Relaxed structures: P63/mmc Sr(10-10) on Fm-3m TaN(100)

3 cells of Sr(10-10) on 10 of TaN(100), with [1-210] along [001]; the film is strained by +3.0% and +2.6% in the plane and −1.8% along its normal. The learned potential PET-MAD placed the film on the substrate, for up to three pairs of terminations. DFT then relaxed up to 6 Å on each side of the interface, with the rest of the substrate held and the rest of the film rigid, and the same atoms of each slab alone.

The strained slab of P63/mmc Sr(10-10) alone (Sr24), relaxed in r2SCAN+rVV10:
24
Lattice="3.1032 3.1032 0 -15.5158 15.5158 0 0 0 25.6" pbc="T T F"
Sr -2.426 2.94 6.864
Sr -7.598 8.112 6.864
Sr -12.77 13.284 6.864
Sr 1.714 1.907 7.929
Sr -3.458 7.079 7.929
Sr -8.63 12.251 7.929
Sr -0.879 4.496 10.413
Sr -6.051 9.668 10.413
Sr -11.223 14.84 10.413
Sr 0.157 0.362 11.559
Sr -5.015 5.534 11.559
Sr -10.187 10.705 11.559
Sr -2.428 2.949 14.039
Sr -7.6 8.121 14.039
Sr -12.772 13.293 14.039
Sr 1.707 1.911 15.187
Sr -3.465 7.083 15.187
Sr -8.637 12.255 15.187
Sr -0.873 4.492 17.67
Sr -6.045 9.664 17.67
Sr -11.216 14.836 17.67
Sr 0.16 0.354 18.736
Sr -5.012 5.526 18.736
Sr -10.184 10.698 18.736
